Relaxed structures from a DFT study of interstitial H in a stack of amorphous ZrO2 between TiN(001) electrodes

They can include metastable forms and reference structures, such as a clean host or a free molecule. Learned potentials proposed many of the starting structures, and made any amorphous part.

A periodic cell (HN65O104Ti65Zr52), relaxed in r2SCAN:
287
Lattice="10.79 0 0 0 10.79 0 -0.0182 1.309 27.4217" pbc="T T T"
N 3.291 1.696 0.028
Ti 9.572 2.953 0.03
Ti 2.812 3.766 0.044
Ti 6.995 4.638 0.025
N 4.098 8.352 -0.001
N 5.77 0.038 0.092
Ti 7.798 0.404 0.083
Ti 1.294 1.279 0.078
Ti 5.288 2.072 0.059
N 0.798 3.345 0.064
Ti 0.411 5.405 0.063
N 2.444 5.833 0.101
Ti 4.509 6.269 0.07
N 6.598 6.66 0.073
Ti 8.653 7.058 0.064
Ti 2.051 7.933 0.095
Ti 6.145 8.724 0.109
Ti 10.399 9.567 0.078
N 1.626 9.996 0.129
Ti 3.701 10.443 0.059
N 7.849 0.442 2.138
Ti 9.932 0.861 2.078
N 5.352 2.11 2.133
Ti 7.425 2.509 2.08
N 9.504 2.93 2.107
N 2.864 3.763 2.13
Ti 4.938 4.19 2.099
N 7.013 4.589 2.095
Ti 9.078 4.992 2.087
N 0.371 5.42 2.138
N 4.521 6.255 2.146
N 8.677 7.076 2.125
Ti 10.767 7.503 2.146
Ti 4.102 8.334 2.146
Ti 8.254 9.162 2.108
N 10.337 9.573 2.148
N 1.212 1.278 2.159
Ti 3.286 1.69 2.157
Ti 0.789 3.346 2.167
Ti 2.451 5.832 2.179
Ti 6.598 6.653 2.164
N 2.035 7.915 2.169
N 6.183 8.744 2.162
Ti 1.615 9.996 2.196
N 3.697 10.412 2.164
Ti 5.774 10.834 2.172
Ti 7.861 0.444 4.244
N 7.431 2.516 4.217
Ti 9.499 2.928 4.244
N 4.94 4.179 4.238
Ti 7.016 4.585 4.217
N 9.087 5.006 4.238
Ti 0.358 5.415 4.243
N 6.6 6.667 4.245
Ti 8.681 7.079 4.235
N 8.265 9.156 4.248
N 9.92 0.858 4.26
Ti 1.192 1.278 4.266
N 3.28 1.691 4.273
Ti 5.36 2.11 4.256
N 0.784 3.35 4.271
Ti 2.87 3.762 4.265
N 2.447 5.841 4.262
Ti 4.524 6.255 4.255
N 10.748 7.499 4.255
Ti 2.041 7.915 4.262
N 4.111 8.331 4.273
Ti 6.185 8.748 4.256
Ti 10.327 9.58 4.265
N 1.621 9.988 4.284
Ti 3.699 10.406 4.291
N 5.775 10.818 4.27
Ti 7.433 2.514 6.34
N 7.013 4.59 6.331
Ti 2.436 5.856 6.347
Ti 6.609 6.676 6.324
N 7.852 0.437 6.377
Ti 9.926 0.855 6.445
N 1.199 1.276 6.363
Ti 3.27 1.677 6.409
N 5.359 2.102 6.367
N 9.502 2.936 6.365
Ti 0.785 3.365 6.38
N 2.86 3.776 6.358
Ti 4.942 4.182 6.385
Ti 9.077 5.014 6.38
N 0.366 5.426 6.373
N 4.525 6.262 6.365
N 8.677 7.083 6.359
Ti 10.747 7.507 6.354
N 2.039 7.919 6.41
Ti 4.125 8.332 6.396
N 6.189 8.746 6.386
Ti 8.258 9.139 6.372
N 10.337 9.571 6.391
Ti 1.62 9.986 6.384
N 3.7 10.396 6.381
Ti 5.783 10.821 6.374
Ti 1.126 1.277 8.418
Ti 5.449 2.079 8.421
N 7.427 2.502 8.44
Ti 2.852 3.864 8.393
Ti 7.013 4.603 8.418
Ti 0.35 5.487 8.446
Ti 4.528 6.335 8.448
N 6.605 6.678 8.398
Ti 8.646 7.094 8.442
Ti 3.716 10.298 8.423
Ti 7.846 0.415 8.45
N 3.272 1.66 8.451
Ti 9.436 2.944 8.451
N 0.799 3.391 8.519
N 4.933 4.191 8.521
N 9.072 5.022 8.544
N 2.442 5.853 8.466
N 10.758 7.493 8.49
Ti 2.038 7.889 8.544
Ti 6.226 8.735 8.478
N 8.266 9.131 8.503
Ti 10.357 9.501 8.461
N 1.616 9.997 8.508
N 5.794 10.823 8.543
N 9.896 0.843 8.62
N 4.138 8.327 8.561
O 2.975 3.59 10.442
O 6.944 4.527 10.414
Zr 3.132 1.491 10.546
O 9.576 2.995 10.49
O 4.587 6.332 10.53
O 8.618 6.987 10.49
O 1.087 1.578 10.6
O 5.194 2.097 10.599
O 2.241 7.987 10.592
O 6.238 8.836 10.626
O 10.143 9.497 10.636
O 3.965 10.375 10.655
O 7.905 10.957 10.712
Zr 4.957 4.376 10.76
Zr 9.942 0.873 10.881
Zr 0.891 3.821 10.928
Zr 8.84 5.022 10.939
Zr 4.238 8.241 11.317
Zr 5.952 11.055 11.303
Zr 8.21 8.707 11.416
Zr 0.818 8.622 11.872
O 1.914 4.887 12.316
O 10.297 4.344 12.527
O 0.642 10.516 12.623
O 3.182 1.547 12.661
O 9.555 1.598 12.749
O 10.112 7.65 12.69
O 5.222 4.239 12.832
O 7.846 4.804 12.822
O 5.487 9.802 12.851
O 4.744 7.169 13.017
O 7.499 7.489 13.023
O 2.737 8.847 12.974
O 6.182 1.401 13.123
O 8.441 9.871 13.266
Zr 8.838 3.264 13.707
Zr 6.325 5.952 13.722
Zr 4.551 2.541 13.788
Zr 2.387 10.797 13.812
Zr 1.08 4.757 14.051
Zr 9.862 11.075 14.338
Zr 9.013 7.791 14.477
Zr 6.566 10.44 14.482
O 3.001 3.704 14.566
O 1.791 6.579 14.63
Zr 3.566 7.654 14.666
O 1.044 0.938 14.919
O 8.118 1.34 14.921
O 10.502 3.262 14.901
O 4.027 0.747 14.951
O 10.512 9.231 14.965
O 4.849 5.945 15.163
O 7.819 3.869 15.335
O 10.065 6.053 15.3
O 7.463 6.559 15.474
O 5.113 8.896 15.51
O 2.458 9.455 15.507
O 7.776 9.1 15.594
O 5.278 2.982 15.833
Zr 3.64 4.73 16.236
H 4.796 2.308 16.345
O 1.531 4.497 16.347
O 6.178 11.228 16.457
O 10.053 11.405 16.522
Zr 7.321 2.261 16.656
Zr 0.351 2.413 16.697
O 3.082 6.867 16.715
Zr 3.976 10.396 16.684
Zr 8.652 5.194 16.763
Zr 0.948 6.451 16.764
Zr 0.616 9.901 16.75
Zr 6.635 8.107 17.019
O 10.507 8.015 17.209
O 1.829 1.003 17.478
O 9.26 2.983 17.469
O 6.987 4.245 17.683
O 3.813 3.842 17.986
O 10.351 5.405 17.968
O 8.004 6.753 18.008
O 2.385 9.293 18.034
O 4.321 0.962 18.139
O 5.326 6.668 18.076
O 5.081 9.208 18.052
O 7.64 9.255 18.431
O 7.535 1.484 18.593
O 0.867 3.09 18.6
Zr 3.617 7.638 18.739
O 10.637 9.841 18.745
Zr 2.874 2.33 18.842
O 1.812 6.492 18.761
Zr 9.303 8.217 18.985
Zr 6.099 10.88 19.033
Zr 6.372 5.354 19.248
Zr 9.137 2.457 19.68
Zr 0.715 5.111 19.759
Zr 1.573 10.115 19.767
O 7.838 4.014 20.212
O 5.163 1.599 20.349
O 9.944 6.531 20.374
O 3.518 9.345 20.406
O 2.429 1.045 20.5
O 10.574 1.065 20.539
O 2.326 3.657 20.48
O 5.242 4.294 20.541
O 3.942 6.694 20.514
O 7.222 6.586 20.676
O 6.105 9.955 20.798
O 10.284 3.807 20.946
O 9.085 9.054 20.907
O 1.202 8.702 21.04
O 8.043 1.602 21.233
O 1.601 6.009 21.543
Zr 3.54 4.881 21.603
Zr 6.242 2.803 21.728
Zr 8.676 5.287 21.67
Zr 4.214 11.173 21.766
Zr 1.174 2.316 21.851
Zr 6.949 8.386 21.89
Zr 3.138 7.996 22.044
Zr 9.324 10.9 21.985
Zr 10.508 7.735 22.153
O 5.288 7.892 22.604
O 5.544 1.333 22.886
O 2.774 1.546 22.881
O 8.35 7.073 22.897
O 4.59 3.799 22.969
O 7.538 4.015 22.966
O 10.419 1.689 23.095
O 1.875 3.87 23.074
O 10.271 5.65 23.143
O 10.479 9.645 23.099
O 3.572 9.721 23.112
O 7.783 10.035 23.097
O 3.492 6.197 23.251
O 1.462 7.765 23.423
Zr 1.484 5.726 23.904
Zr 3.313 2.758 24.53
Zr 9.104 6.424 24.791
Zr 0.207 8.858 24.939
Zr 4.78 5.781 24.952
Zr 10.241 2.139 25.131
Zr 7.284 3.643 25.087
Zr 4.039 9.734 25.117
Zr 7.974 10.351 25.122
O 7.999 1.695 25.205
O 6.933 5.763 25.204
O 9.361 4.141 25.288
O 2.887 4.911 25.34
O 1.36 2.571 25.396
O 5.238 3.539 25.385
O 4.452 7.646 25.442
O 8.834 8.438 25.386
O 10.17 10.857 25.431
O 3.732 11.761 25.429
O 0.33 6.674 25.453
O 2.091 9.317 25.535
O 6.072 10.012 25.457
N 7.392 3.799 27.319
N 4.898 5.524 27.308
N 9.059 6.306 27.309
N 9.939 2.163 27.356
N 10.761 8.809 27.396
N 8.215 10.449 27.395

A periodic cell (HN65O104Ti65Zr52, net moment 0.9 μB), relaxed in r2SCAN:
287
Lattice="10.79 0 0 0 10.79 0 -0.0182 1.309 27.4217" pbc="T T T"
N 3.283 1.686 0.031
Ti 9.56 2.941 0.025
Ti 2.808 3.765 0.046
Ti 6.981 4.622 0.026
Ti 4.508 6.243 0.036
Ti 3.697 10.435 0.037
N 5.767 0.027 0.097
Ti 7.801 0.39 0.084
Ti 1.282 1.272 0.075
Ti 5.284 2.066 0.072
N 0.787 3.342 0.057
Ti 0.396 5.396 0.062
N 2.434 5.825 0.093
N 6.592 6.647 0.067
Ti 8.647 7.054 0.06
Ti 2.048 7.926 0.102
Ti 6.148 8.714 0.104
Ti 10.384 9.569 0.079
N 1.623 9.992 0.129
N 7.845 0.431 2.137
Ti 9.929 0.853 2.079
N 5.348 2.099 2.142
Ti 7.422 2.499 2.088
N 9.499 2.921 2.105
N 2.858 3.754 2.132
Ti 4.932 4.179 2.113
N 7.007 4.577 2.095
Ti 9.073 4.982 2.084
N 0.367 5.412 2.134
N 4.517 6.244 2.137
N 8.672 7.066 2.119
Ti 10.762 7.493 2.137
Ti 4.099 8.324 2.147
Ti 8.252 9.151 2.108
N 10.335 9.564 2.147
N 1.207 1.27 2.158
Ti 3.28 1.678 2.161
Ti 0.782 3.34 2.163
Ti 2.448 5.824 2.174
Ti 6.592 6.641 2.158
N 2.032 7.907 2.167
N 6.181 8.732 2.156
Ti 1.615 9.988 2.193
N 3.694 10.4 2.16
Ti 5.768 10.821 2.173
Ti 7.861 0.432 4.245
N 7.431 2.505 4.221
Ti 9.498 2.917 4.242
N 4.938 4.168 4.243
Ti 7.015 4.576 4.216
N 9.085 4.994 4.236
Ti 0.357 5.406 4.24
N 6.598 6.656 4.244
Ti 8.68 7.068 4.229
Ti 6.186 8.736 4.25
N 8.264 9.145 4.248
N 9.919 0.847 4.258
Ti 1.191 1.268 4.271
N 3.279 1.68 4.276
Ti 5.357 2.098 4.259
N 0.782 3.34 4.27
Ti 2.867 3.752 4.266
N 2.446 5.832 4.261
Ti 4.523 6.244 4.261
N 10.747 7.488 4.253
Ti 2.039 7.904 4.253
N 4.11 8.32 4.27
Ti 10.327 9.568 4.264
N 1.62 9.978 4.283
Ti 3.697 10.394 4.296
N 5.774 10.806 4.272
Ti 7.436 2.501 6.341
N 7.014 4.578 6.336
Ti 6.61 6.666 6.328
N 7.855 0.424 6.382
Ti 9.926 0.841 6.436
N 1.201 1.263 6.368
Ti 3.272 1.665 6.409
N 5.361 2.09 6.375
N 9.503 2.922 6.372
Ti 0.785 3.355 6.381
N 2.862 3.764 6.362
Ti 4.944 4.17 6.379
Ti 9.079 5.001 6.378
N 0.367 5.414 6.372
Ti 2.437 5.846 6.35
N 4.527 6.249 6.369
N 8.679 7.07 6.361
Ti 10.749 7.497 6.355
N 2.041 7.907 6.412
Ti 4.125 8.32 6.388
N 6.192 8.733 6.388
Ti 8.263 9.128 6.37
N 10.339 9.56 6.394
Ti 1.623 9.969 6.386
N 3.703 10.385 6.387
Ti 5.789 10.807 6.377
Ti 1.131 1.269 8.418
Ti 5.446 2.067 8.432
N 7.431 2.489 8.439
Ti 2.862 3.841 8.398
Ti 7.015 4.589 8.429
Ti 0.353 5.473 8.443
N 6.609 6.665 8.397
Ti 3.72 10.289 8.43
Ti 7.863 0.404 8.466
N 3.272 1.645 8.466
Ti 9.444 2.928 8.472
N 0.805 3.382 8.511
N 4.936 4.18 8.52
N 9.075 5.005 8.541
N 2.445 5.841 8.47
Ti 4.529 6.323 8.457
Ti 8.648 7.076 8.455
N 10.764 7.48 8.489
N 4.141 8.315 8.543
Ti 6.234 8.724 8.493
N 8.271 9.115 8.491
Ti 10.362 9.489 8.472
N 1.621 9.984 8.504
N 5.803 10.81 8.538
N 9.909 0.83 8.629
Ti 2.042 7.877 8.573
O 2.985 3.58 10.446
O 6.938 4.518 10.414
O 9.588 2.982 10.492
O 4.593 6.326 10.527
O 8.621 6.956 10.485
Zr 3.143 1.48 10.6
O 1.093 1.582 10.583
O 5.198 2.088 10.577
O 2.249 7.997 10.591
O 6.257 8.81 10.609
O 10.161 9.475 10.634
O 3.979 10.367 10.638
O 7.932 10.96 10.687
Zr 4.952 4.371 10.813
Zr 0.904 3.835 10.938
Zr 9.977 0.828 10.955
Zr 8.831 4.996 10.974
Zr 5.976 11.048 11.303
Zr 4.27 8.237 11.371
Zr 8.226 8.673 11.457
Zr 0.838 8.602 11.911
O 1.906 4.971 12.267
O 10.326 4.328 12.531
O 0.66 10.526 12.589
O 3.175 1.516 12.666
O 10.079 7.656 12.671
O 9.587 1.595 12.778
O 5.251 4.214 12.822
O 7.868 4.778 12.841
O 5.485 9.741 12.807
O 4.76 7.128 13.042
O 7.502 7.459 13.037
O 2.748 8.825 12.98
O 6.18 1.349 13.077
O 8.433 9.889 13.24
Zr 8.902 3.269 13.761
Zr 6.329 5.908 13.776
Zr 2.409 10.768 13.817
Zr 4.588 2.529 13.891
Zr 1.145 4.751 14.054
Zr 9.834 11.075 14.395
O 2.976 3.68 14.463
Zr 9.023 7.778 14.495
Zr 6.523 10.425 14.472
O 1.753 6.631 14.611
Zr 3.58 7.593 14.71
O 8.067 1.362 14.92
O 10.584 3.227 14.909
O 10.526 9.235 14.917
O 4.134 11.411 14.861
O 1.107 0.88 14.997
O 4.803 5.857 15.174
O 10.053 6.041 15.309
O 7.884 3.892 15.363
O 7.449 6.559 15.488
O 5.147 8.852 15.508
O 2.495 9.437 15.527
O 7.8 9.118 15.568
O 5.295 3.047 15.731
Zr 3.728 4.501 16.286
O 1.572 4.555 16.305
O 6.15 11.19 16.464
O 10.053 11.412 16.496
Zr 7.148 2.317 16.601
Zr 0.501 2.404 16.732
Zr 1.004 6.471 16.743
O 3.125 6.861 16.723
Zr 0.631 9.912 16.743
Zr 4.027 10.399 16.671
H 2.788 2.65 16.838
Zr 8.697 5.197 16.795
Zr 6.668 8.117 17.021
O 10.521 8.023 17.161
O 9.344 3.003 17.52
O 6.988 4.245 17.682
O 1.635 11.605 17.747
O 10.397 5.436 17.974
O 8.06 6.791 17.971
O 2.434 9.233 18.036
O 5.392 6.713 18.089
O 5.097 9.21 18.053
O 4.277 0.922 18.186
O 4.121 4.12 18.249
O 7.663 9.29 18.419
O 7.473 1.544 18.549
O 1.015 3.19 18.587
Zr 3.628 7.612 18.671
O 10.643 9.808 18.75
Zr 3.015 2.473 18.8
O 1.824 6.515 18.759
Zr 9.323 8.23 18.936
Zr 6.099 10.878 19.022
Zr 6.201 5.238 19.222
Zr 9.111 2.473 19.581
Zr 1.623 10.253 19.645
Zr 0.733 5.138 19.732
O 7.794 3.992 20.197
O 5.179 1.616 20.354
O 9.923 6.562 20.364
O 10.549 1.119 20.489
O 2.415 1.18 20.485
O 2.353 3.767 20.509
O 3.921 6.757 20.526
O 3.516 9.532 20.474
O 5.251 4.284 20.749
O 7.145 6.528 20.659
O 6.149 9.962 20.777
O 10.27 3.833 20.895
O 9.096 9.055 20.893
O 1.194 8.802 21.001
O 8.022 1.568 21.196
Zr 8.623 5.312 21.61
O 1.549 6.121 21.561
Zr 6.347 2.748 21.702
Zr 3.525 4.98 21.666
Zr 1.138 2.399 21.773
Zr 6.91 8.373 21.836
Zr 4.131 11.265 21.755
Zr 9.33 10.892 21.922
Zr 3.074 8.105 22.005
Zr 10.538 7.767 22.065
O 5.26 7.948 22.605
O 5.473 1.477 22.925
O 2.752 1.643 22.869
O 8.338 7.103 22.871
O 7.565 4.016 22.972
O 10.423 1.696 23.069
O 1.83 3.937 23.072
O 10.238 5.702 23.129
O 10.406 9.632 23.117
O 3.54 9.793 23.13
O 7.76 10.076 23.067
O 4.533 4.117 23.233
O 3.399 6.346 23.276
O 1.385 7.841 23.428
Zr 1.442 5.775 23.896
Zr 3.288 2.779 24.544
Zr 9.028 6.391 24.781
Zr 4.732 5.714 24.855
Zr 0.221 8.894 24.953
Zr 10.233 2.14 25.091
Zr 7.252 3.613 25.067
Zr 4.056 9.706 25.101
Zr 7.97 10.339 25.061
O 8.002 1.683 25.195
O 6.932 5.739 25.197
O 9.336 4.148 25.279
O 1.345 2.572 25.399
O 5.233 3.511 25.448
O 2.855 4.934 25.355
O 0.258 6.708 25.427
O 4.454 7.62 25.44
O 8.828 8.42 25.357
O 10.17 10.857 25.424
O 3.724 11.75 25.431
O 2.082 9.332 25.536
O 6.079 10.012 25.454
N 9.932 2.159 27.347
N 7.387 3.784 27.318
N 4.891 5.507 27.328
N 9.043 6.296 27.304
N 10.755 8.807 27.384
N 4.081 9.648 27.416
N 8.213 10.44 27.385

A periodic cell (HN65O104Ti65Zr52, net moment 0.9 μB), relaxed in r2SCAN:
287
Lattice="10.79 0 0 0 10.79 0 -0.0182 1.309 27.4217" pbc="T T T"
N 3.28 1.691 0.029
Ti 9.566 2.942 0.026
Ti 2.808 3.767 0.047
Ti 6.978 4.631 0.028
Ti 4.506 6.243 0.037
Ti 3.696 10.443 0.035
N 5.767 0.03 0.095
Ti 7.803 0.388 0.085
Ti 1.281 1.277 0.074
Ti 5.278 2.069 0.072
N 0.786 3.346 0.057
Ti 0.397 5.401 0.066
N 2.434 5.828 0.095
N 6.592 6.651 0.068
Ti 8.649 7.061 0.062
Ti 2.045 7.929 0.106
Ti 6.151 8.716 0.105
Ti 10.382 9.576 0.079
N 1.622 9.997 0.127
N 7.844 0.431 2.138
Ti 9.928 0.855 2.081
N 5.346 2.099 2.142
Ti 7.42 2.499 2.082
N 9.498 2.921 2.105
N 2.857 3.755 2.132
Ti 4.931 4.18 2.114
N 7.005 4.578 2.095
Ti 9.072 4.982 2.084
N 0.366 5.413 2.136
N 4.516 6.244 2.138
N 8.671 7.067 2.12
Ti 10.761 7.494 2.139
Ti 4.098 8.326 2.145
Ti 8.252 9.153 2.109
N 10.334 9.566 2.147
N 1.206 1.271 2.157
Ti 3.28 1.677 2.16
Ti 0.781 3.342 2.163
Ti 2.447 5.826 2.176
Ti 6.59 6.641 2.159
N 2.031 7.908 2.169
N 6.18 8.733 2.157
Ti 1.615 9.989 2.192
N 3.693 10.402 2.159
Ti 5.766 10.822 2.172
Ti 7.859 0.429 4.247
N 7.428 2.502 4.22
Ti 9.497 2.914 4.241
N 4.936 4.165 4.243
Ti 7.012 4.573 4.217
N 9.084 4.992 4.236
Ti 0.356 5.403 4.242
N 6.597 6.653 4.244
Ti 8.678 7.065 4.23
Ti 6.185 8.734 4.249
N 8.263 9.143 4.249
N 9.917 0.845 4.258
Ti 1.189 1.266 4.272
N 3.277 1.677 4.276
Ti 5.355 2.095 4.26
N 0.78 3.337 4.271
Ti 2.866 3.749 4.266
N 2.445 5.829 4.262
Ti 4.521 6.241 4.261
N 10.746 7.485 4.254
Ti 2.037 7.902 4.254
N 4.109 8.317 4.27
Ti 10.325 9.566 4.264
N 1.619 9.975 4.283
Ti 3.696 10.392 4.296
N 5.772 10.803 4.271
Ti 7.433 2.495 6.342
N 7.011 4.572 6.336
Ti 6.607 6.659 6.328
N 7.851 0.418 6.382
Ti 9.923 0.836 6.433
N 1.198 1.257 6.369
Ti 3.27 1.659 6.411
N 5.358 2.084 6.376
N 9.5 2.916 6.372
Ti 0.783 3.349 6.381
N 2.86 3.758 6.363
Ti 4.942 4.164 6.378
Ti 9.076 4.994 6.378
N 0.365 5.409 6.374
Ti 2.436 5.84 6.35
N 4.525 6.243 6.371
N 8.677 7.064 6.361
Ti 10.748 7.49 6.355
N 2.038 7.901 6.411
Ti 4.122 8.314 6.387
N 6.19 8.727 6.388
Ti 8.26 9.122 6.37
N 10.336 9.554 6.393
Ti 1.62 9.963 6.386
N 3.701 10.379 6.388
Ti 5.786 10.802 6.377
Ti 1.128 1.263 8.418
Ti 5.44 2.057 8.434
N 7.427 2.481 8.438
Ti 2.86 3.831 8.402
Ti 7.009 4.578 8.429
Ti 0.353 5.464 8.445
N 6.606 6.656 8.397
Ti 3.717 10.28 8.432
N 3.268 1.635 8.471
Ti 9.442 2.918 8.472
N 0.802 3.374 8.51
N 4.932 4.17 8.523
N 9.072 4.995 8.538
N 2.443 5.831 8.469
Ti 4.527 6.312 8.46
Ti 8.645 7.066 8.454
N 10.761 7.471 8.49
N 4.139 8.305 8.537
Ti 6.228 8.716 8.493
N 8.266 9.106 8.488
Ti 10.357 9.48 8.469
N 1.617 9.975 8.506
N 5.797 10.801 8.537
Ti 7.857 11.187 8.47
N 9.906 0.821 8.628
Ti 2.043 7.869 8.571
O 2.982 3.57 10.446
O 6.931 4.504 10.41
O 9.587 2.969 10.49
O 4.593 6.309 10.535
O 8.617 6.94 10.48
Zr 3.138 1.466 10.61
O 1.088 1.578 10.577
O 5.194 2.071 10.581
O 2.262 7.975 10.585
O 6.251 8.8 10.615
O 10.138 9.456 10.621
O 3.969 10.351 10.64
O 7.92 10.962 10.677
Zr 4.952 4.353 10.828
Zr 0.897 3.809 10.946
Zr 9.975 0.805 10.959
Zr 8.83 4.98 10.969
Zr 5.965 11.03 11.309
Zr 4.273 8.212 11.396
Zr 8.215 8.655 11.454
Zr 0.831 8.582 11.879
O 1.919 4.882 12.319
O 10.322 4.305 12.539
O 0.68 10.501 12.535
O 3.172 1.495 12.675
O 10.083 7.635 12.661
O 9.59 1.581 12.774
O 5.23 4.177 12.843
O 7.862 4.765 12.811
O 5.441 9.713 12.807
O 7.498 7.43 13.038
O 2.724 8.758 12.995
O 6.154 1.316 13.093
O 4.766 7.09 13.066
O 8.419 9.881 13.211
Zr 8.889 3.258 13.768
Zr 6.342 5.858 13.806
Zr 2.404 10.722 13.811
Zr 4.566 2.502 13.924
Zr 1.129 4.674 14.084
Zr 9.822 11.074 14.399
Zr 9.024 7.769 14.476
Zr 6.499 10.397 14.471
O 2.931 3.596 14.551
O 1.775 6.528 14.671
Zr 3.586 7.556 14.726
O 1.072 0.821 14.938
O 8.072 1.393 14.901
O 10.553 3.193 14.939
O 10.504 9.221 14.901
O 4.108 11.39 14.882
O 4.786 5.805 15.192
O 7.757 3.951 15.278
O 10.045 6.021 15.301
O 7.433 6.582 15.499
O 5.136 8.832 15.514
O 7.809 9.126 15.543
O 2.494 9.402 15.54
O 5.246 3.02 15.783
Zr 3.708 4.471 16.335
O 1.542 4.449 16.439
O 6.173 11.165 16.438
O 10.035 11.419 16.499
Zr 7.165 2.319 16.58
Zr 0.64 9.904 16.723
Zr 4.006 10.421 16.706
Zr 0.444 2.385 16.844
Zr 8.653 5.193 16.764
Zr 0.988 6.422 16.756
O 3.124 6.815 16.754
Zr 6.676 8.128 17.012
O 10.559 7.997 17.172
O 9.177 3.04 17.341
H 2.916 2.784 17.38
O 1.62 11.542 17.623
O 6.969 4.28 17.669
O 10.345 5.427 17.974
O 8.066 6.802 17.978
O 5.104 9.236 18.048
O 5.433 6.799 18.126
O 2.467 9.239 18.073
O 4.387 0.985 18.168
O 4.356 4.375 18.276
O 7.701 9.309 18.387
O 7.518 1.547 18.533
Zr 3.606 7.585 18.66
O 10.66 9.817 18.736
O 0.361 3.032 18.81
O 1.803 6.461 18.773
Zr 9.354 8.235 18.927
Zr 6.197 10.823 18.985
Zr 3.771 2.653 19.204
Zr 6.198 5.262 19.201
Zr 9.189 2.546 19.508
Zr 1.632 10.355 19.626
Zr 0.638 5.112 19.722
O 7.803 4.013 20.18
O 5.251 1.586 20.324
O 2.547 1.277 20.439
O 2.328 3.829 20.375
O 9.904 6.556 20.363
O 3.917 6.757 20.538
O 3.531 9.608 20.523
O 10.686 1.015 20.551
O 5.111 4.079 20.631
O 7.091 6.498 20.726
O 6.225 9.948 20.752
O 9.115 9.045 20.886
O 10.245 3.859 21.041
O 1.217 8.832 20.97
O 8.109 1.594 21.187
Zr 8.623 5.316 21.647
O 1.524 6.149 21.576
Zr 1.137 2.406 21.706
Zr 6.446 2.73 21.713
Zr 3.478 5.007 21.675
Zr 4.125 11.242 21.795
Zr 6.92 8.374 21.856
Zr 9.371 10.89 21.918
Zr 10.568 7.776 22.045
Zr 3.069 8.135 22.007
O 5.241 8.02 22.607
O 2.766 1.67 22.846
O 5.532 1.468 22.892
O 8.347 7.11 22.892
O 1.881 3.972 23.014
O 7.555 4.013 22.972
O 10.463 1.709 23.067
O 10.426 9.63 23.116
O 7.781 10.076 23.07
O 4.551 4.168 23.211
O 10.24 5.715 23.155
O 3.503 9.826 23.157
O 3.401 6.374 23.271
O 1.395 7.858 23.433
Zr 1.438 5.791 23.894
Zr 3.282 2.798 24.538
Zr 4.733 5.718 24.846
Zr 9.033 6.4 24.799
Zr 0.224 8.902 24.955
Zr 10.238 2.147 25.072
Zr 7.253 3.618 25.108
Zr 4.058 9.708 25.124
Zr 7.973 10.346 25.057
O 8.007 1.688 25.189
O 6.932 5.746 25.198
O 9.34 4.151 25.279
O 2.854 4.941 25.346
O 1.347 2.599 25.385
O 5.223 3.517 25.437
O 0.266 6.722 25.433
O 4.454 7.624 25.441
O 8.833 8.429 25.361
O 10.172 10.865 25.42
O 3.723 11.767 25.42
O 2.081 9.336 25.545
O 6.082 10.018 25.453
N 9.932 2.163 27.346
N 7.385 3.787 27.319
N 4.89 5.509 27.329
N 9.043 6.299 27.303
N 10.755 8.812 27.388
N 4.08 9.653 27.415
N 8.215 10.444 27.387
